Relaxed point defects in SiC (R3m)

Each is one defect in a periodic cell, named by the atoms that it adds and removes. Nearby atoms may have rearranged, and its site needn't be the most stable one. Unless it was free, the lattice is the bulk crystal's, which may come from another functional.

V in place of one Si atom (C272Si271V, charge +1), relaxed in r2SCAN:
544
Lattice="-12.3111 0 0 -6.1555 -10.6617 0 -6.1555 3.5539 42.819" pbc="T T T"
C -16.926 -7.996 1.832
C -13.851 -7.997 1.831
C -10.773 -7.995 1.832
C -7.696 -7.998 1.835
C -15.389 -5.331 1.83
C -12.312 -5.332 1.832
C -9.235 -5.331 1.833
C -6.154 -5.33 1.827
C -13.85 -2.666 1.834
C -10.774 -2.665 1.835
C -7.694 -2.666 1.829
C -4.617 -2.666 1.829
C -12.312 -0.002 1.834
C -9.235 0.002 1.834
C -6.155 0.001 1.829
C -3.077 -0.001 1.836
Si -16.932 -9.773 2.472
Si -13.85 -9.774 2.469
Si -10.773 -9.772 2.47
Si -7.694 -9.776 2.474
Si -15.388 -7.108 2.469
Si -12.313 -7.109 2.469
Si -9.235 -7.109 2.471
Si -6.156 -7.113 2.468
Si -13.851 -4.444 2.469
Si -10.776 -4.443 2.47
Si -7.696 -4.445 2.466
Si -4.615 -4.444 2.468
Si -12.313 -1.778 2.474
Si -9.237 -1.775 2.469
Si -6.156 -1.774 2.466
Si -3.075 -1.776 2.473
C -16.928 -9.774 4.36
C -13.852 -9.775 4.357
C -10.774 -9.774 4.358
C -7.696 -9.775 4.362
C -15.389 -7.11 4.357
C -12.313 -7.11 4.358
C -9.235 -7.108 4.359
C -6.157 -7.109 4.356
C -13.851 -4.445 4.358
C -10.774 -4.444 4.358
C -7.696 -4.443 4.354
C -4.619 -4.443 4.356
C -12.312 -1.779 4.362
C -9.233 -1.778 4.357
C -6.158 -1.778 4.353
C -3.081 -1.779 4.361
Si -16.927 -7.996 4.988
Si -13.851 -7.997 4.988
Si -10.773 -7.996 4.988
Si -7.695 -7.996 4.989
Si -15.389 -5.332 4.986
Si -12.312 -5.333 4.988
Si -9.234 -5.331 4.988
Si -6.157 -5.331 4.986
Si -13.85 -2.668 4.988
Si -10.771 -2.667 4.989
Si -7.694 -2.666 4.987
Si -4.62 -2.666 4.988
Si -12.311 -0.001 4.989
Si -9.233 0 4.989
Si -6.156 0 4.986
Si -3.08 0 4.989
C -16.929 -7.997 6.87
C -13.851 -7.997 6.871
C -10.773 -7.997 6.87
C -7.695 -7.997 6.871
C -15.39 -5.332 6.869
C -12.312 -5.332 6.87
C -9.234 -5.332 6.87
C -6.157 -5.331 6.869
C -13.851 -2.666 6.871
C -10.773 -2.667 6.871
C -7.695 -2.666 6.869
C -4.618 -2.667 6.87
C -12.312 -0.001 6.872
C -9.233 -0.001 6.871
C -6.157 0 6.868
C -3.079 -0.001 6.872
Si -18.466 -8.884 7.506
Si -15.389 -8.885 7.505
Si -12.311 -8.885 7.506
Si -9.234 -8.884 7.506
Si -16.928 -6.219 7.504
Si -13.85 -6.219 7.505
Si -10.772 -6.22 7.506
Si -7.695 -6.219 7.505
Si -15.389 -3.554 7.506
Si -12.311 -3.554 7.506
Si -9.232 -3.554 7.506
Si -6.156 -3.554 7.505
Si -13.85 -0.889 7.507
Si -10.772 -0.888 7.506
Si -7.693 -0.889 7.505
Si -4.618 -0.888 7.505
C -18.466 -8.884 9.397
C -15.388 -8.884 9.396
C -12.31 -8.884 9.396
C -9.233 -8.884 9.396
C -16.927 -6.219 9.395
C -13.849 -6.218 9.395
C -10.772 -6.218 9.396
C -7.694 -6.219 9.396
C -15.388 -3.553 9.396
C -12.311 -3.553 9.396
C -9.233 -3.553 9.396
C -6.155 -3.553 9.395
C -13.849 -0.888 9.397
C -10.772 -0.888 9.396
C -7.694 -0.888 9.396
C -4.616 -0.888 9.395
Si -16.928 -7.996 10.023
Si -13.85 -7.996 10.023
Si -10.773 -7.996 10.024
Si -7.695 -7.996 10.024
Si -15.389 -5.331 10.023
Si -12.312 -5.331 10.024
Si -9.233 -5.331 10.023
Si -6.155 -5.331 10.023
Si -13.85 -2.665 10.024
Si -10.773 -2.666 10.024
Si -7.695 -2.665 10.022
Si -4.617 -2.665 10.023
Si -12.311 0 10.024
Si -9.233 0 10.023
Si -6.156 0 10.022
Si -3.078 0 10.024
C -16.927 -7.996 11.908
C -13.85 -7.996 11.908
C -10.771 -7.996 11.908
C -7.694 -7.996 11.908
C -15.389 -5.331 11.908
C -12.31 -5.33 11.908
C -9.232 -5.331 11.908
C -6.155 -5.331 11.907
C -13.849 -2.665 11.909
C -10.772 -2.665 11.909
C -7.694 -2.665 11.907
C -4.616 -2.665 11.908
C -12.311 0.001 11.909
C -9.233 0 11.908
C -6.155 0 11.907
C -3.077 0 11.909
Si -18.467 -7.108 12.541
Si -15.389 -7.108 12.541
Si -12.311 -7.108 12.541
Si -9.233 -7.108 12.542
Si -16.928 -4.443 12.541
Si -13.851 -4.443 12.541
Si -10.772 -4.443 12.541
Si -7.694 -4.443 12.541
Si -15.39 -1.777 12.542
Si -12.311 -1.777 12.542
Si -9.233 -1.777 12.541
Si -6.156 -1.777 12.541
Si -13.85 0.888 12.542
Si -10.772 0.888 12.542
Si -7.694 0.888 12.541
Si -4.617 0.888 12.541
C -18.468 -7.108 14.434
C -15.39 -7.108 14.433
C -12.312 -7.109 14.433
C -9.234 -7.108 14.434
C -16.929 -4.443 14.434
C -13.851 -4.443 14.434
C -10.773 -4.443 14.434
C -7.695 -4.443 14.434
C -15.39 -1.778 14.434
C -12.312 -1.777 14.434
C -9.234 -1.778 14.433
C -6.156 -1.778 14.433
C -13.851 0.888 14.435
C -10.773 0.888 14.434
C -7.695 0.888 14.433
C -4.617 0.888 14.434
Si -16.928 -7.996 15.058
Si -13.85 -7.996 15.058
Si -10.772 -7.996 15.059
Si -7.694 -7.996 15.059
Si -15.389 -5.331 15.058
Si -12.311 -5.331 15.059
Si -9.233 -5.331 15.059
Si -6.156 -5.331 15.059
Si -13.85 -2.665 15.059
Si -10.772 -2.665 15.059
Si -7.694 -2.665 15.058
Si -4.617 -2.665 15.059
Si -12.311 0 15.059
Si -9.233 0 15.058
Si -6.156 0 15.058
Si -3.078 0 15.059
C -20.007 -7.997 16.946
C -16.929 -7.997 16.946
C -13.851 -7.997 16.945
C -10.773 -7.997 16.946
C -18.468 -5.331 16.946
C -15.39 -5.331 16.946
C -12.312 -5.331 16.946
C -9.234 -5.331 16.946
C -16.929 -2.666 16.946
C -13.851 -2.666 16.946
C -10.773 -2.666 16.946
C -7.696 -2.666 16.946
C -15.39 0 16.946
C -12.312 0 16.946
C -9.234 0 16.945
C -6.157 0 16.945
Si -18.467 -8.884 17.577
Si -15.389 -8.885 17.576
Si -12.311 -8.885 17.577
Si -9.234 -8.884 17.577
Si -16.928 -6.219 17.577
Si -13.85 -6.219 17.577
Si -10.773 -6.219 17.577
Si -7.695 -6.219 17.577
Si -15.389 -3.554 17.577
Si -12.311 -3.554 17.577
Si -9.234 -3.554 17.577
Si -6.156 -3.554 17.577
Si -13.85 -0.888 17.577
Si -10.772 -0.888 17.577
Si -7.695 -0.888 17.577
Si -4.617 -0.888 17.577
C -18.467 -8.885 19.472
C -15.389 -8.884 19.471
C -12.311 -8.884 19.471
C -9.234 -8.884 19.472
C -16.928 -6.219 19.471
C -13.85 -6.219 19.471
C -10.772 -6.219 19.472
C -7.695 -6.219 19.472
C -15.389 -3.554 19.472
C -12.311 -3.554 19.472
C -9.234 -3.554 19.472
C -6.156 -3.554 19.472
C -13.85 -0.888 19.472
C -10.772 -0.888 19.472
C -7.695 -0.888 19.471
C -4.617 -0.888 19.472
Si -20.007 -7.997 20.094
Si -16.929 -7.997 20.094
Si -13.851 -7.997 20.094
Si -10.774 -7.997 20.094
Si -18.468 -5.331 20.094
Si -15.39 -5.332 20.094
Si -12.312 -5.332 20.094
Si -9.235 -5.331 20.095
Si -16.929 -2.666 20.094
Si -13.851 -2.666 20.094
Si -10.773 -2.666 20.094
Si -7.696 -2.666 20.094
Si -15.39 -0.001 20.094
Si -12.312 -0.001 20.094
Si -9.234 -0.001 20.094
Si -6.157 -0.001 20.094
C -20.006 -7.996 21.984
C -16.928 -7.996 21.984
C -13.85 -7.996 21.984
C -10.773 -7.996 21.984
C -18.467 -5.331 21.984
C -15.389 -5.331 21.984
C -12.311 -5.331 21.984
C -9.233 -5.331 21.984
C -16.928 -2.666 21.984
C -13.85 -2.666 21.984
C -10.773 -2.666 21.984
C -7.695 -2.666 21.984
C -15.389 0 21.984
C -12.311 0 21.984
C -9.234 0 21.983
C -6.156 0 21.984
Si -18.468 -7.109 22.613
Si -15.39 -7.109 22.613
Si -12.312 -7.109 22.613
Si -9.234 -7.109 22.613
Si -16.929 -4.443 22.613
Si -13.851 -4.443 22.613
Si -10.773 -4.443 22.613
Si -7.696 -4.443 22.613
Si -15.39 -1.778 22.613
Si -12.312 -1.778 22.613
Si -9.234 -1.778 22.613
Si -6.157 -1.778 22.613
Si -13.851 0.888 22.613
Si -10.773 0.888 22.612
Si -7.696 0.888 22.613
Si -4.618 0.887 22.613
C -18.468 -7.109 24.51
C -15.39 -7.109 24.51
C -12.312 -7.109 24.51
C -9.234 -7.109 24.51
C -16.929 -4.443 24.51
C -13.851 -4.443 24.51
C -10.773 -4.444 24.51
C -7.695 -4.443 24.51
C -15.39 -1.778 24.51
C -12.312 -1.778 24.509
C -9.234 -1.778 24.51
C -6.157 -1.778 24.51
C -13.851 0.887 24.51
C -10.773 0.887 24.509
C -7.695 0.887 24.509
C -4.618 0.887 24.51
Si -20.006 -7.997 25.13
Si -16.928 -7.997 25.13
Si -13.851 -7.997 25.13
Si -10.773 -7.997 25.13
Si -18.467 -5.331 25.131
Si -15.389 -5.331 25.13
Si -12.311 -5.331 25.13
Si -9.234 -5.331 25.13
Si -16.928 -2.666 25.13
Si -13.85 -2.666 25.13
Si -10.773 -2.666 25.129
Si -7.695 -2.666 25.131
Si -15.389 0 25.13
Si -12.311 0 25.13
Si -9.234 0 25.129
Si -6.156 0 25.13
C -20.006 -7.997 27.022
C -16.928 -7.997 27.021
C -13.851 -7.997 27.022
C -10.773 -7.997 27.022
C -18.467 -5.332 27.023
C -15.389 -5.332 27.022
C -12.312 -5.332 27.022
C -9.234 -5.332 27.022
C -16.928 -2.667 27.022
C -13.851 -2.666 27.022
C -10.773 -2.667 27.021
C -7.695 -2.666 27.022
C -15.389 -0.001 27.022
C -12.312 -0.001 27.022
C -9.234 -0.001 27.021
C -6.156 -0.001 27.022
Si -20.005 -6.22 27.648
Si -16.927 -6.22 27.649
Si -13.849 -6.22 27.649
Si -10.772 -6.22 27.648
Si -18.466 -3.554 27.649
Si -15.388 -3.555 27.648
Si -12.311 -3.554 27.647
Si -9.233 -3.554 27.648
Si -16.927 -0.889 27.648
Si -13.85 -0.889 27.648
Si -10.771 -0.889 27.647
Si -7.694 -0.888 27.649
Si -15.389 1.777 27.647
Si -12.311 1.777 27.648
Si -9.233 1.777 27.648
Si -6.155 1.777 27.649
C -20.005 -6.22 29.547
C -16.927 -6.22 29.548
C -13.849 -6.22 29.548
C -10.772 -6.22 29.547
C -18.466 -3.554 29.548
C -15.388 -3.555 29.547
C -12.31 -3.554 29.546
C -9.232 -3.554 29.547
C -16.927 -0.889 29.547
C -13.849 -0.889 29.547
C -10.772 -0.889 29.546
C -7.694 -0.889 29.548
C -15.388 1.777 29.546
C -12.311 1.776 29.547
C -9.232 1.777 29.547
C -6.155 1.777 29.548
Si -20.006 -7.997 30.164
Si -16.928 -7.998 30.164
Si -13.85 -7.997 30.166
Si -10.772 -7.997 30.164
Si -18.467 -5.332 30.165
Si -15.388 -5.332 30.165
Si -12.311 -5.331 30.165
Si -9.234 -5.332 30.165
Si -16.928 -2.666 30.165
Si -13.85 -2.667 30.164
Si -10.772 -2.667 30.164
Si -7.695 -2.667 30.165
Si -15.389 -0.001 30.163
Si -12.311 -0.001 30.164
Si -9.234 -0.001 30.163
Si -6.156 -0.001 30.165
C -20.006 -7.996 32.058
C -16.929 -7.996 32.059
C -13.85 -7.996 32.061
C -10.772 -7.997 32.058
C -18.467 -5.331 32.059
C -15.389 -5.331 32.059
C -12.311 -5.331 32.059
C -9.234 -5.332 32.059
C -16.928 -2.666 32.059
C -13.85 -2.666 32.058
C -10.773 -2.667 32.058
C -7.694 -2.667 32.059
C -15.39 -0.001 32.058
C -12.312 -0.001 32.059
C -9.233 -0.001 32.058
C -6.155 -0.001 32.059
Si -21.546 -7.109 32.683
Si -18.468 -7.108 32.683
Si -15.39 -7.109 32.684
Si -12.311 -7.108 32.683
Si -20.007 -4.444 32.685
Si -16.929 -4.444 32.684
Si -13.851 -4.444 32.683
Si -10.773 -4.444 32.683
Si -18.468 -1.778 32.684
Si -15.39 -1.779 32.682
Si -12.312 -1.779 32.681
Si -9.234 -1.779 32.681
Si -16.929 0.888 32.682
Si -13.852 0.888 32.681
Si -10.773 0.887 32.679
Si -7.695 0.887 32.682
C -21.545 -7.11 34.584
C -18.467 -7.108 34.584
C -15.39 -7.11 34.585
C -12.313 -7.11 34.583
C -20.007 -4.444 34.585
C -16.929 -4.444 34.584
C -13.85 -4.446 34.585
C -10.773 -4.444 34.584
C -18.467 -1.778 34.585
C -15.389 -1.777 34.583
C -12.312 -1.778 34.584
C -9.234 -1.778 34.582
C -16.93 0.889 34.583
C -13.852 0.888 34.583
C -10.772 0.887 34.582
C -7.695 0.888 34.583
Si -21.545 -5.332 35.201
Si -18.467 -5.33 35.201
Si -15.389 -5.332 35.201
Si -12.31 -5.333 35.201
Si -20.005 -2.666 35.2
Si -16.927 -2.666 35.2
Si -13.851 -2.668 35.195
Si -10.771 -2.667 35.196
Si -18.467 0 35.2
Si -15.392 0 35.196
Si -12.312 0.001 35.19
Si -9.231 -0.001 35.196
Si -16.929 2.667 35.201
Si -13.85 2.667 35.197
Si -10.773 2.666 35.197
Si -7.694 2.665 35.202
C -21.544 -5.33 37.095
C -18.467 -5.33 37.097
C -15.387 -5.33 37.095
C -12.311 -5.333 37.096
C -20.004 -2.667 37.094
C -16.928 -2.666 37.094
C -13.848 -2.669 37.094
C -10.771 -2.667 37.095
C -18.465 -0.001 37.094
C -15.392 0.004 37.094
C -12.312 -0.001 37.101
C -9.227 0.002 37.094
C -16.931 2.665 37.095
C -13.85 2.667 37.096
C -10.767 2.669 37.096
C -7.695 2.664 37.096
Si -23.081 -6.219 37.721
Si -20.006 -6.215 37.721
Si -16.926 -6.213 37.721
Si -13.849 -6.22 37.723
Si -21.54 -3.554 37.721
Si -18.465 -3.553 37.725
Si -15.391 -3.554 37.721
Si -12.309 -3.558 37.719
Si -19.999 -0.891 37.722
Si -16.929 -0.89 37.721
Si -13.861 -0.893 37.696
Si -10.76 -0.891 37.695
Si -18.467 1.776 37.722
Si -15.392 1.782 37.719
Si -12.308 1.788 37.696
Si -9.229 1.779 37.724
C -23.081 -6.219 39.619
C -20.008 -6.213 39.619
C -16.927 -6.211 39.62
C -13.848 -6.218 39.621
C -21.54 -3.556 39.619
C -18.468 -3.557 39.621
C -15.394 -3.557 39.62
C -12.309 -3.557 39.618
C -19.999 -0.892 39.62
C -16.933 -0.892 39.619
C -13.9 -0.916 39.607
C -10.719 -0.91 39.604
C -18.465 1.777 39.62
C -15.39 1.781 39.618
C -12.305 1.833 39.605
C -9.225 1.782 39.622
Si -12.309 -5.338 40.249
Si -16.934 -2.669 40.25
V -12.311 -0.001 40.204
Si -16.934 2.669 40.248
Si -21.549 -5.331 40.251
Si -18.469 -5.329 40.252
Si -15.385 -5.333 40.25
Si -20.003 -2.669 40.251
Si -13.851 -2.698 40.257
Si -10.769 -2.695 40.257
Si -18.467 0.004 40.251
Si -15.418 0.015 40.257
Si -9.205 0.016 40.259
Si -13.874 2.685 40.258
Si -10.744 2.683 40.258
Si -7.685 2.671 40.25
C -21.547 -5.332 42.137
C -18.466 -5.331 42.138
C -15.387 -5.329 42.136
C -12.312 -5.334 42.135
C -20.004 -2.667 42.136
C -16.927 -2.666 42.136
C -13.854 -2.669 42.137
C -10.767 -2.669 42.136
C -18.466 -0.001 42.136
C -15.395 0 42.136
C -12.312 0 42.142
C -9.229 0.002 42.138
C -16.93 2.665 42.136
C -13.854 2.669 42.137
C -10.767 2.671 42.137
C -7.695 2.664 42.138
Si -21.553 -7.105 42.772
Si -18.467 -7.105 42.768
Si -15.382 -7.102 42.774
Si -12.313 -7.11 42.771
Si -13.849 -4.45 42.772
Si -20.007 -4.445 42.767
Si -16.928 -4.443 42.768
Si -10.775 -4.45 42.77
Si -18.467 -1.778 42.768
Si -15.394 -1.779 42.771
Si -12.311 -1.805 42.766
Si -9.228 -1.779 42.768
Si -16.935 0.891 42.772
Si -13.875 0.9 42.767
Si -10.751 0.902 42.767
Si -7.687 0.889 42.772
